Relaxed structures from a DFT study of a 4-layer stack of MoS2 in AbA BcB AbA BcB stacking; sites lettered from the bottom, anions in capitals

They can include metastable forms, forms that only their symmetry keeps from distorting, and reference structures, such as a clean host or a free molecule. Many lattices were held, and may come from another functional.

A free-standing sheet (4 Mo and 8 S atoms), relaxed in optB86b-vdW:
12
Lattice="2.7376 -1.5805 0 2.7376 1.5805 0 0 0 37" pbc="T T F"
S 0 0 7.657
Mo 1.825 0 9.228
S 0 0 10.801
S 1.825 0 13.837
Mo 3.65 0 15.409
S 1.825 0 16.982
S 0 0 20.017
Mo 1.825 0 21.59
S 0 0 23.162
S 1.825 0 26.2
Mo 3.65 0 27.772
S 1.825 0 29.344
